Relaxed structures from a DFT study of C at the asymmetric 35.4° grain boundary (1 -4 1)/(-11 -4 5) (Σ27) in L12 Al3Sc

They can include metastable forms and reference structures, such as a clean host or a free molecule. Learned potentials proposed many of the starting structures, and made any amorphous part.

A form of the boundary (Al291C8Sc97), relaxed in r2SCAN:
396
Lattice="13.5538 0 -0.0033 -6.1608 15.6828 -0.0065 1.063 -4.0796 32.1445" pbc="T T T"
Sc 6.777 0 0
Al 8.002 2.611 0.013
Sc 9.234 5.226 0.019
Al -3.08 7.841 0
Al -0.615 1.889 0.478
Al 0.618 4.498 0.475
Al 1.853 7.091 0.48
Al 3.101 9.733 0.47
Al 4.337 12.34 0.466
Al 5.559 14.957 0.479
Al 4.298 1.157 0.962
Sc 5.528 3.771 0.963
Al 6.77 6.386 0.951
Sc 8.006 8.995 0.964
Al -4.312 11.617 0.954
Sc -3.078 14.235 0.969
Al 9.248 0.45 1.438
Al -0.621 8.268 1.434
Al 0.633 10.901 1.419
Al 1.865 13.513 1.441
Al 10.462 3.045 1.452
Al -1.845 5.673 1.452
Sc 4.307 7.545 1.937
Al 5.553 10.158 1.942
Sc 1.82 2.314 1.953
Al 3.07 4.92 1.982
Sc 6.784 12.787 1.958
Al -5.537 15.393 1.965
Al 6.771 1.614 2.424
Al 7.984 4.206 2.443
Al 9.253 6.825 2.408
Al -3.073 9.451 2.39
Al -1.833 12.064 2.378
Al -0.612 14.693 2.42
Al 1.859 8.711 2.819
Sc 11.711 0.875 2.887
Al -0.638 3.486 2.883
Sc 0.595 6.102 2.896
Sc 3.1 11.337 2.891
Al 4.328 13.954 2.915
Al 4.319 2.682 3.348
Al 5.57 5.383 3.348
Al 3.077 0.139 3.411
Al 6.779 7.968 3.373
Al 8.009 10.597 3.361
Al -4.303 13.222 3.391
Sc 10.465 4.664 3.841
Sc -0.6 9.873 3.83
Sc 1.872 15.131 3.811
Al 9.21 2.049 3.872
Al -1.839 7.252 3.927
Al 0.661 12.548 3.858
Al 1.707 3.877 4.374
Al 3.019 6.603 4.395
Al 4.312 9.096 4.382
Al 5.524 11.735 4.36
Al 6.776 14.395 4.391
Al 0.618 1.281 4.452
Al 5.6 0.558 4.837
Sc 9.279 8.424 4.756
Al -3.07 11.047 4.776
Sc -1.824 13.623 4.799
Al 8.012 5.822 4.852
Sc 6.667 3.232 4.966
Al 1.93 10.36 5.172
Al 10.466 -0.087 5.31
Al 11.716 2.512 5.266
Al 4.134 4.401 5.376
Al 0.692 7.694 5.379
Al 3.095 13.006 5.36
Al -0.704 5.198 5.499
Al 6.777 9.54 5.718
Sc 8.001 12.221 5.744
Sc 3.196 1.75 5.849
Sc 5.556 6.907 5.822
C 0.211 9.643 5.918
Al -4.277 14.846 5.89
Al 9.165 3.613 6.198
Al -0.61 11.488 6.2
Al 8.023 1.02 6.265
Al 0.727 14.124 6.321
Al 10.315 6.143 6.412
Al 5.494 13.254 6.709
Sc 1.889 5.223 6.874
C -0.094 6.653 6.886
Al 3.214 7.937 6.921
Sc 4.235 10.604 6.856
Sc 12.951 0.175 6.991
Sc -1.407 8.549 6.987
Al 9.334 10.126 7.016
Al 4.483 -0.622 7.181
Al -0.096 3.028 7.2
Al 8.173 7.617 7.216
Al -3.014 12.666 7.44
Al 10.521 1.833 7.529
Al 7.218 5.185 7.505
Al 1.296 9.77 7.621
Al 4.816 3.91 7.783
Al 2.084 12.389 7.873
Sc 9.624 -0.776 8.011
Al 6.796 10.831 8.06
Al 2.131 2.507 8.283
C 5.73 14.335 8.369
Sc -1.207 5.679 8.503
Al 1.052 7.297 8.498
Al 7.543 13.404 8.615
C 0.166 1.502 8.748
Sc 7.438 2.648 8.668
Al 9.911 4.204 8.687
Al 5.916 7.658 8.786
Al -0.385 11.977 8.763
Al 4.773 1.307 8.899
Sc 2.187 -0.234 8.966
Al -2.565 10.466 9.024
Al 3.611 6.133 9.141
Al 8.536 9.16 9.31
Sc 4.865 12.542 9.515
Al -1.244 2.959 9.628
Al 1.157 4.616 9.611
Al 7.217 0.035 9.793
Al 2.537 10.724 9.805
Al -1.365 14.274 9.945
Sc 12.318 0.054 10.026
Al 9.775 1.52 9.953
Sc 8.537 6.399 10.042
Al -2.538 7.899 9.965
Sc -0.089 9.369 10.042
Al 6.096 4.91 10.128
Al -3.758 12.729 10.201
Al 4.969 9.745 10.393
Sc 3.615 3.468 10.471
Al 1.074 1.91 10.626
Al 7.362 11.339 10.563
Al 2.437 8.228 10.782
Sc 1.158 13.073 10.947
Al 9.741 -1.068 10.99
Al -0.09 6.748 11.002
Al 11.011 5.253 11.07
Al 8.553 3.728 11.172
Al 6.087 2.233 11.293
Al -1.325 11.597 11.315
Al 3.578 0.737 11.441
Sc 4.893 7.09 11.624
Al 7.322 8.591 11.635
Sc -3.767 10.115 11.581
Al 1.114 -0.774 11.657
Al 2.398 5.617 11.912
Al 6.049 13.457 11.943
Al 11.05 2.531 12.131
Sc -0.08 4.132 12.113
Al 3.614 11.944 12.067
Al 1.157 10.45 12.295
Al 6.06 -0.416 12.417
Sc 8.49 1.112 12.412
Al -1.336 8.912 12.464
Al 7.31 5.927 12.64
Al 9.77 7.412 12.551
Sc -2.563 13.783 12.659
Al 4.859 4.451 12.819
Al -5.016 12.299 12.901
Al 2.378 2.943 13.009
Sc 6.071 10.773 13.048
Al -0.122 1.401 13.09
Al 3.623 9.274 13.149
Al 11.014 -0.055 13.283
Sc 1.144 7.772 13.381
Al 8.526 -1.568 13.46
Al -1.333 6.269 13.547
Sc 9.768 4.745 13.62
Al -0.075 12.642 13.638
Al 7.295 3.276 13.779
Sc 4.834 1.769 13.903
Al -2.545 11.138 13.88
Al 8.524 9.607 14.038
Al 2.359 0.283 14.082
Al 6.055 8.109 14.136
Sc 13.473 -1.23 14.308
Al 3.621 6.626 14.303
Al 1.161 5.121 14.493
Al 4.838 12.969 14.458
Al -1.319 3.611 14.617
Sc 2.389 11.469 14.653
Al 9.767 2.098 14.753
Al -0.075 9.963 14.829
Al 7.288 0.601 14.92
Sc -2.554 8.466 14.994
Al 4.842 -0.881 15.069
Al 8.535 6.951 15.092
Sc 6.075 5.454 15.24
Al -3.776 13.309 15.278
Al 3.614 3.958 15.414
Al 7.301 11.791 15.46
Sc 1.15 2.457 15.568
Al 4.833 10.291 15.617
Al 12.23 0.939 15.71
Al 2.399 8.795 15.774
Sc 9.756 -0.56 15.896
Al -0.086 7.294 15.944
Al 11.001 5.793 16.068
Al 1.144 13.635 16.065
Al 8.534 4.293 16.198
Sc -1.308 12.147 16.246
Al 6.049 2.792 16.368
Al -3.782 10.648 16.433
Al 3.615 1.296 16.525
Sc 7.298 9.13 16.575
Al 1.147 -0.204 16.683
Al 4.834 7.629 16.729
Al 12.224 -1.722 16.865
Sc 2.373 6.133 16.903
Sc 11.002 3.121 17.149
Al -0.087 4.636 17.05
Al 3.606 12.468 17.074
Al 1.161 10.986 17.223
Al 8.523 1.624 17.313
Al -1.319 9.489 17.39
Sc 6.059 0.118 17.49
Al 9.767 7.975 17.526
Al 7.287 6.466 17.649
Al 3.61 -1.382 17.684
Al 4.827 4.961 17.84
Sc -5.025 12.817 17.834
Al 2.393 3.478 18.007
Al -0.076 1.98 18.105
Al 6.089 11.304 18.061
Sc 3.614 9.818 18.239
Al 10.993 0.449 18.262
Al 1.153 8.31 18.364
Al 8.523 -1.055 18.504
Sc -1.32 6.842 18.523
Al 9.781 5.318 18.596
Al -0.078 13.155 18.683
Sc 7.304 3.815 18.761
Al -2.566 11.642 18.859
Al 4.826 2.313 18.994
Sc 2.377 0.813 19.095
Al 6.07 8.644 19.133
Al 8.57 10.186 19.052
Al 13.464 -0.712 19.241
Al 3.589 7.136 19.324
Sc 11.011 -2.196 19.484
Al 1.138 5.66 19.503
Al -1.322 4.175 19.591
Al 9.784 2.675 19.679
Sc -0.042 10.475 19.73
Al 2.388 12.003 19.725
Al 7.291 1.136 19.848
Sc 8.528 7.455 20.029
Al -2.602 9.056 20.012
Al 4.834 -0.357 20.076
Al 2.399 -1.87 20.2
Al 6.05 5.969 20.23
Al 1.126 2.996 20.508
Sc 3.555 4.497 20.519
Al 7.334 12.36 20.486
Sc 12.215 1.471 20.562
Al 4.87 10.85 20.702
Al 9.773 -0.01 20.828
Al 2.361 9.353 20.85
Al -0.105 7.858 20.97
Al 8.538 4.839 21.141
Al -2.563 6.334 21.072
Sc 7.29 -1.487 21.196
Al -1.293 12.655 21.152
Al 6.011 3.358 21.361
Al 7.375 9.677 21.517
Al 1.086 0.248 21.579
Al 3.479 1.842 21.749
Sc 4.833 8.119 21.672
Al 12.206 -1.142 21.942
Al 2.352 6.677 22.015
Sc 8.537 2.218 22.1
Sc -0.089 5.188 22.101
Sc -3.87 11.533 22.117
Al 9.813 -2.687 22.197
Al 10.986 3.688 22.177
Al -1.327 10.067 22.189
Al 5.911 0.863 22.337
Al 1.231 11.552 22.349
Al 7.291 6.97 22.531
Al 9.692 8.628 22.514
Sc 3.583 -0.955 22.628
Al -0.087 2.427 22.833
Al 4.837 5.454 23.002
Al 11.013 1.121 23.119
Al 3.675 10.28 23.244
Sc 6.261 11.821 23.176
Al 8.833 -0.39 23.38
Al 2.532 3.929 23.356
C 8.282 10.085 23.394
Al 0.905 -1.817 23.528
Al -1.463 7.383 23.456
Sc 1.01 8.939 23.475
Al 7.396 4.29 23.644
Sc 9.655 5.907 23.64
C 2.718 -2.748 23.774
Al 6.317 9.08 23.859
Al 1.652 0.756 24.083
Sc -1.176 12.363 24.132
Al 6.364 -0.802 24.27
Al 3.632 7.676 24.36
Al 7.152 1.816 24.521
Al 1.231 6.402 24.637
Al -2.073 9.753 24.613
Al 11.462 -1.08 24.702
Al 0.275 3.97 24.926
Al 8.544 8.558 24.943
Al 3.965 12.208 24.961
Al -0.885 1.46 25.126
Sc 9.855 3.038 25.156
Al 5.234 3.65 25.222
Sc -4.503 11.411 25.151
Sc 4.213 0.982 25.287
C 8.542 4.934 25.257
Sc 6.559 6.364 25.268
Al 2.954 -1.667 25.433
Al -1.867 5.444 25.73
Al 7.721 -2.537 25.822
Al 9.058 0.099 25.942
Al -0.717 7.974 25.945
Al 0.425 10.567 25.878
C 8.237 1.944 26.225
Al 12.725 -3.259 26.252
Sc 2.892 4.68 26.321
Sc 5.252 9.837 26.294
Sc 0.447 -0.634 26.399
Al 1.671 2.046 26.425
Al 9.152 6.389 26.644
Al 5.353 -1.419 26.782
Al 7.756 3.892 26.764
Al 4.314 7.186 26.766
Al -2.018 11.674 26.833
Al -3.268 9.074 26.877
Al 6.518 1.227 26.97
Sc 1.781 8.355 27.176
Sc 10.272 -2.036 27.344
Al 0.436 5.765 27.29
Al 2.848 11.029 27.306
Al 11.518 0.54 27.367
Sc -0.831 3.163 27.387
Al 5.429 4.984 27.747
Al 7.83 10.306 27.69
Al 1.672 -2.808 27.752
Al 2.924 -0.148 27.783
Al 4.136 2.49 27.761
Al 6.741 7.71 27.768
Al 10.287 4.335 28.216
Sc 6.576 -3.544 28.332
Al 7.787 -0.961 28.285
Sc 9.049 1.714 28.313
Sc -2.017 6.923 28.302
Al -0.762 9.538 28.271
Al 5.371 11.447 28.732
Al 12.751 -1.635 28.752
Al 0.439 0.99 28.782
Al 1.669 3.619 28.77
Al 2.878 6.204 28.795
Al 4.129 8.905 28.795
Al 4.12 -2.367 29.228
Sc 7.853 5.485 29.247
Sc 5.348 0.25 29.251
Al 6.589 2.876 29.324
Al 9.086 8.101 29.26
Sc -3.263 10.712 29.255
Al 9.06 -3.106 29.723
Al -0.805 4.762 29.735
Al 0.464 7.38 29.7
Al 1.677 9.972 29.719
Al 10.281 -0.477 29.765
Al 11.521 2.136 29.753
Al 13.985 -3.807 30.177
Sc 1.664 -1.2 30.184
Al 2.895 1.429 30.201
Sc 4.141 4.042 30.206
Al 5.378 6.667 30.161
Sc 6.628 9.272 30.19
Al 6.583 -1.926 30.702
Al 7.815 0.686 30.724
Al 9.069 3.319 30.709
Al 10.293 5.914 30.69
Al -2.014 8.541 30.691
Al -0.8 11.137 30.705
Sc 11.526 -2.648 31.174
Al 12.76 -0.03 31.188
Sc 0.442 2.592 31.178
Al 1.678 5.201 31.192
Sc 2.92 7.816 31.179
Al 4.15 10.43 31.181
Al 2.889 -3.37 31.663
Al 4.111 -0.753 31.677
Al 5.348 1.853 31.673
Al 6.595 4.496 31.663
Al 7.83 7.089 31.667
Al 9.063 9.698 31.665
Sc -0.786 6.361 32.124
Al 0.446 8.976 32.129

A form of the boundary (Al291C8Sc97), relaxed in r2SCAN:
396
Lattice="13.5538 0 0.0049 -6.1608 15.6828 -0.0031 0.9512 -4.3185 32.1471" pbc="T T T"
Sc 6.777 0 0
Al 8.002 2.614 0.003
Sc 9.239 5.228 0.006
Al -3.08 7.841 0
Al -0.598 13.067 -0.003
Al -0.612 1.888 0.47
Al 0.621 4.496 0.465
Al 1.851 7.093 0.472
Al 3.1 9.73 0.473
Al 4.335 12.342 0.472
Al 5.558 14.957 0.473
Al 6.771 6.391 0.944
Al 4.302 1.159 0.958
Sc 5.533 3.776 0.953
Sc 8.005 9.003 0.976
Al -4.317 11.618 0.969
Sc -3.079 14.232 0.983
Al 9.249 0.452 1.427
Al 10.464 3.048 1.437
Al -1.846 5.671 1.441
Al -0.625 8.266 1.433
Al 0.631 10.896 1.426
Al 1.864 13.508 1.442
Sc 4.308 7.545 1.942
Sc 1.824 2.31 1.953
Al 3.073 4.92 1.967
Al 5.555 10.16 1.959
Sc 6.778 12.787 1.966
Al -5.542 15.391 1.969
Al 6.777 1.616 2.414
Al 7.985 4.209 2.435
Al 9.251 6.826 2.405
Al -3.079 9.452 2.406
Al -1.843 12.061 2.389
Al -0.594 14.69 2.409
Al 1.854 8.708 2.818
Sc 11.699 0.872 2.867
Al -0.642 3.486 2.872
Sc 0.596 6.097 2.883
Sc 3.1 11.332 2.893
Al 4.334 13.95 2.922
Al 4.33 2.693 3.333
Al 5.575 5.381 3.341
Al 3.106 0.148 3.384
Al 6.781 7.97 3.379
Al 8.01 10.619 3.408
Al -4.315 13.233 3.432
Sc 10.46 4.661 3.831
Sc -0.614 9.876 3.841
Sc 1.893 15.132 3.801
Al 9.213 2.051 3.858
Al -1.841 7.249 3.922
Al 0.677 12.545 3.86
Al 1.694 3.867 4.372
Al 3.016 6.597 4.389
Al 4.308 9.095 4.385
Al 5.518 11.743 4.388
Al 6.747 14.408 4.395
Al 0.605 1.249 4.457
Al 5.628 0.559 4.827
Al 8.01 5.813 4.849
Sc 9.279 8.413 4.762
Al -3.086 11.074 4.849
Sc -1.777 13.631 4.785
Sc 6.68 3.231 4.963
Al 11.7 2.487 5.238
Al 1.921 10.354 5.177
Al 10.496 -0.084 5.345
Al 4.149 4.399 5.371
Al 0.678 7.68 5.372
Al 3.084 12.995 5.358
Al -0.688 5.17 5.462
Al 6.768 9.541 5.723
Sc 3.199 1.748 5.81
Sc 5.548 6.903 5.814
Al -4.202 14.846 5.828
C 0.204 9.626 5.917
Sc 7.965 12.311 5.881
Al 8.037 1.015 6.242
Al 9.193 3.585 6.207
Al -0.6 11.487 6.224
Al 0.765 14.13 6.307
Al 10.311 6.134 6.394
Al 0.187 2.959 6.816
Sc 1.908 5.243 6.838
Al 5.399 13.296 6.766
C -0.114 6.624 6.866
Al 3.207 7.914 6.933
Sc 4.221 10.596 6.855
Sc -1.422 8.535 6.984
Al 9.291 10.103 7.031
Sc 13.015 0.058 7.065
Al 4.553 -0.663 7.166
Al 8.146 7.578 7.212
Al 7.182 5.132 7.496
Al -3.155 12.749 7.46
C -4.897 13.918 7.45
Al 10.599 1.808 7.569
Al 1.277 9.725 7.622
Al 4.759 3.811 7.78
Al 2.078 12.373 7.881
Sc 9.569 -0.782 8.046
Al 6.72 10.691 8.128
Al 2.208 2.373 8.282
Sc -1.229 5.626 8.467
Al 1.026 7.239 8.494
C 5.652 14.347 8.469
Sc 7.387 2.583 8.655
Al 9.866 4.152 8.703
Al 5.89 7.6 8.797
Al -0.356 11.841 8.797
Al 4.784 1.22 8.929
Al 7.403 13.427 8.889
Sc 2.285 -0.443 8.991
Al -2.623 10.431 9.031
Al 3.581 6.061 9.147
Al 8.511 9.076 9.323
Al -1.303 2.88 9.516
Al 1.114 4.488 9.544
Sc 4.807 12.466 9.52
Al 7.164 -0.056 9.796
Al 2.467 10.655 9.802
Al 9.66 1.469 9.936
Sc 8.486 6.318 10.048
Al -2.583 7.812 9.951
Sc -0.142 9.263 10.044
Al -1.37 14.144 9.965
Al 6.043 4.826 10.124
Sc 12.098 0.03 10.341
Al -3.755 12.585 10.321
Al 4.924 9.663 10.39
Sc 3.565 3.362 10.472
Al 1.033 1.727 10.582
Al 7.349 11.233 10.587
Al 2.392 8.142 10.779
Al 9.632 -1.187 11.014
Al 10.968 5.147 11.047
Al -0.134 6.632 10.986
Sc 1.103 12.972 10.98
Al 8.491 3.649 11.178
Al 6.042 2.147 11.306
Al -1.364 11.487 11.349
Al 3.557 0.626 11.47
Al 1.062 -0.911 11.612
Sc 4.845 6.998 11.627
Al 7.277 8.486 11.639
Sc -3.797 9.988 11.611
Al 2.345 5.505 11.892
Al 5.99 13.328 11.956
Al 10.977 2.447 12.117
Sc -0.133 3.985 12.058
Al 3.56 11.83 12.072
Al 1.112 10.335 12.3
Al 6.013 -0.512 12.435
Sc 8.446 1.013 12.415
Al -1.377 8.79 12.47
Al 7.26 5.828 12.646
Al 9.728 7.298 12.555
Sc -2.596 13.681 12.698
Al 4.806 4.346 12.818
Al -5.045 12.177 12.93
Al 2.32 2.807 12.986
Sc 6.026 10.666 13.047
Al -0.166 1.283 13.086
Al 3.575 9.163 13.156
Al 10.955 -0.176 13.279
Sc 1.1 7.657 13.374
Al 8.468 -1.678 13.475
Al -1.371 6.144 13.535
Sc 9.719 4.645 13.623
Al -0.121 12.529 13.661
Al 7.246 3.176 13.786
Sc 4.789 1.665 13.921
Al -2.584 11.022 13.907
Al 2.318 0.173 14.095
Al 6.008 8.002 14.143
Al 8.478 9.496 14.054
Sc 13.429 -1.341 14.289
Al 3.573 6.514 14.299
Al 1.11 4.998 14.472
Al 4.789 12.85 14.463
Al -1.366 3.496 14.595
Al 9.722 1.997 14.749
Sc 2.337 11.348 14.657
Al -0.122 9.844 14.838
Al 7.24 0.498 14.924
Sc -2.602 8.344 15.001
Al 4.799 -0.989 15.087
Al 8.487 6.838 15.105
Sc 6.025 5.347 15.249
Al -3.823 13.198 15.294
Al 3.564 3.846 15.413
Al 7.257 11.682 15.466
Sc 1.102 2.341 15.558
Al 4.79 10.18 15.618
Al 12.183 0.829 15.696
Al 2.352 8.675 15.772
Sc 9.709 -0.669 15.884
Al -0.13 7.173 15.942
Al 7.258 -2.16 16.073
Al -2.599 5.681 16.073
Al 8.486 4.189 16.205
Sc -1.353 12.032 16.262
Al 6.004 2.688 16.374
Al 3.565 1.183 16.528
Al -3.827 10.534 16.45
Sc 7.254 9.022 16.588
Al 1.099 -0.32 16.681
Al 4.792 7.516 16.734
Al 12.179 -1.835 16.853
Sc 2.331 6.016 16.898
Al -0.131 4.525 17.042
Sc 10.958 3.019 17.146
Al 3.557 12.352 17.059
Al 1.116 10.865 17.223
Al 8.478 1.519 17.309
Al -1.366 9.366 17.397
Sc 6.019 0.015 17.49
Al 9.722 7.866 17.552
Al 3.567 -1.487 17.683
Al 7.246 6.364 17.675
Al 4.783 4.849 17.848
Sc -5.074 12.703 17.858
Al 2.348 3.361 18.003
Al -0.122 1.866 18.093
Al 6.038 11.19 18.051
Al 10.94 0.341 18.239
Sc 3.567 9.698 18.225
Al 1.11 8.187 18.36
Al 8.477 -1.166 18.485
Sc -1.363 6.718 18.524
Al 9.727 5.218 18.612
Al -0.112 13.041 18.671
Sc 7.256 3.706 18.772
Al -2.599 11.538 18.868
Al 4.781 2.199 18.99
Sc 2.33 0.697 19.099
Al 8.522 10.079 19.06
Al 13.401 -0.814 19.217
Al 6.036 8.556 19.16
Al 3.55 7.017 19.328
Sc 10.952 -2.318 19.449
Al 1.096 5.535 19.501
Al -1.372 4.065 19.591
Al 9.733 2.572 19.676
Sc -0.09 10.35 19.731
Al 2.343 11.874 19.711
Al 7.244 1.028 19.846
Al -2.621 8.916 20.029
Al 4.796 -0.467 20.074
Sc 8.489 7.378 20.089
Al 2.366 -1.966 20.19
Al 6.011 5.857 20.254
Sc 12.153 1.374 20.535
Al 1.079 2.876 20.508
Sc 3.511 4.365 20.52
Al 7.294 12.274 20.535
Al 4.799 10.736 20.676
Al 9.72 -0.125 20.797
Al 2.314 9.215 20.841
Al -0.135 7.713 20.969
Al -2.612 6.215 21.1
Al -1.276 12.55 21.133
Sc 7.253 -1.61 21.167
Al 8.49 4.731 21.161
Al 5.964 3.221 21.367
Al 1.007 0.13 21.56
Al 7.323 9.636 21.564
Sc 4.791 8 21.674
Al 12.111 -1.222 21.826
Al 3.431 1.7 21.757
Sc -3.742 11.333 21.805
Al 2.313 6.537 22.023
Sc 8.498 2.099 22.102
Sc -0.131 5.045 22.098
Al 9.726 -2.781 22.182
Al 10.939 3.551 22.196
Al -1.304 9.894 22.211
Al 5.889 0.707 22.344
Al 1.192 11.419 22.35
Sc 3.549 -1.104 22.626
Al 7.242 6.875 22.602
Al 9.659 8.482 22.63
Al -0.155 2.286 22.823
Al 4.775 5.302 23
Al 10.979 0.932 23.116
Al 3.572 10.143 23.217
Sc 6.071 11.806 23.156
Al 0.953 -2.064 23.257
Al 8.712 -0.479 23.349
Al 2.466 3.763 23.35
Al -1.51 7.211 23.443
Sc 0.969 8.779 23.491
C 2.704 -2.984 23.678
Al 7.33 4.124 23.652
Sc 9.585 5.737 23.68
Al 6.148 8.989 23.865
Al 1.636 0.672 24.018
Sc -1.213 12.145 24.1
Al 6.278 -1.011 24.265
Al 3.597 7.551 24.367
Al 7.079 1.638 24.525
Al -2.243 9.554 24.577
C 13.253 -2.556 24.696
Al 11.511 -1.387 24.687
Al 1.174 6.231 24.651
Al 0.209 3.785 24.934
Al 3.803 12.025 24.981
Al -0.935 1.26 25.116
Sc -4.659 11.304 25.082
Sc 9.778 2.827 25.163
Al 5.148 3.448 25.213
Sc 4.135 0.766 25.292
C 8.47 4.738 25.281
Sc 6.448 6.12 25.309
Al 8.169 8.404 25.331
Al 2.957 -1.933 25.381
Al 7.591 -2.767 25.84
Al -1.955 5.228 25.752
Al 8.956 -0.125 25.923
Al -0.837 7.778 25.94
Al 0.319 10.347 25.905
C 8.152 1.737 26.23
Al 12.558 -3.484 26.318
Sc 0.391 -0.948 26.266
Sc 2.808 4.459 26.333
Sc 5.157 9.615 26.337
Al 1.588 1.822 26.423
Al 9.044 6.193 26.685
Al 5.272 -1.633 26.788
Al 7.678 3.683 26.774
Al 4.207 6.964 26.776
Al -2.14 11.447 26.801
Al -3.344 8.876 26.909
Al 6.435 1.008 26.97
Sc 1.676 8.132 27.183
Al 11.442 0.289 27.298
Al 0.346 5.549 27.297
Al 2.728 10.804 27.319
Sc 10.133 -2.269 27.362
Sc -0.923 2.95 27.384
Al 7.751 10.113 27.689
Al 1.609 -3.045 27.751
Al 2.838 -0.38 27.758
Al 4.048 2.267 27.761
Al 5.34 4.765 27.757
Al 6.662 7.495 27.775
Al 10.197 4.113 28.225
Sc 6.463 -3.769 28.345
Al 7.679 -1.182 28.287
Sc 8.97 1.486 28.305
Sc -2.104 6.702 28.316
Al -0.857 9.312 28.288
Al 12.671 -1.87 28.715
Al 0.346 0.744 28.739
Al 1.575 3.393 28.767
Al 2.781 5.982 28.805
Al 4.026 8.67 28.814
Al 5.25 11.215 28.762
Al 4.022 -2.587 29.225
Sc 5.256 0.031 29.253
Al 6.502 2.654 29.329
Sc 7.76 5.266 29.264
Al 8.998 7.877 29.274
Sc -3.343 10.49 29.279
Al 8.95 -3.328 29.737
Al 11.435 1.91 29.74
Al -0.895 4.536 29.742
Al 0.371 7.154 29.712
Al 1.579 9.746 29.733
Al 10.199 -0.698 29.758
Al 13.898 -4.028 30.178
Sc 1.578 -1.424 30.18
Al 2.801 1.203 30.187
Sc 4.048 3.817 30.205
Al 5.283 6.442 30.179
Sc 6.532 9.053 30.194
Al 6.492 -2.146 30.705
Al 7.725 0.467 30.721
Al 8.981 3.097 30.714
Al 10.202 5.691 30.706
Al -2.108 8.314 30.71
Al -0.893 10.911 30.719
Sc 11.435 -2.869 31.163
Al 12.673 -0.255 31.178
Sc 0.351 2.36 31.17
Al 1.585 4.971 31.202
Sc 2.823 7.587 31.193
Al 4.054 10.203 31.188
Al 2.798 -3.594 31.674
Al 4.021 -0.98 31.674
Al 5.256 1.633 31.673
Al 6.505 4.27 31.674
Al 7.735 6.866 31.682
Al 8.968 9.475 31.676
Sc -0.883 6.135 32.14
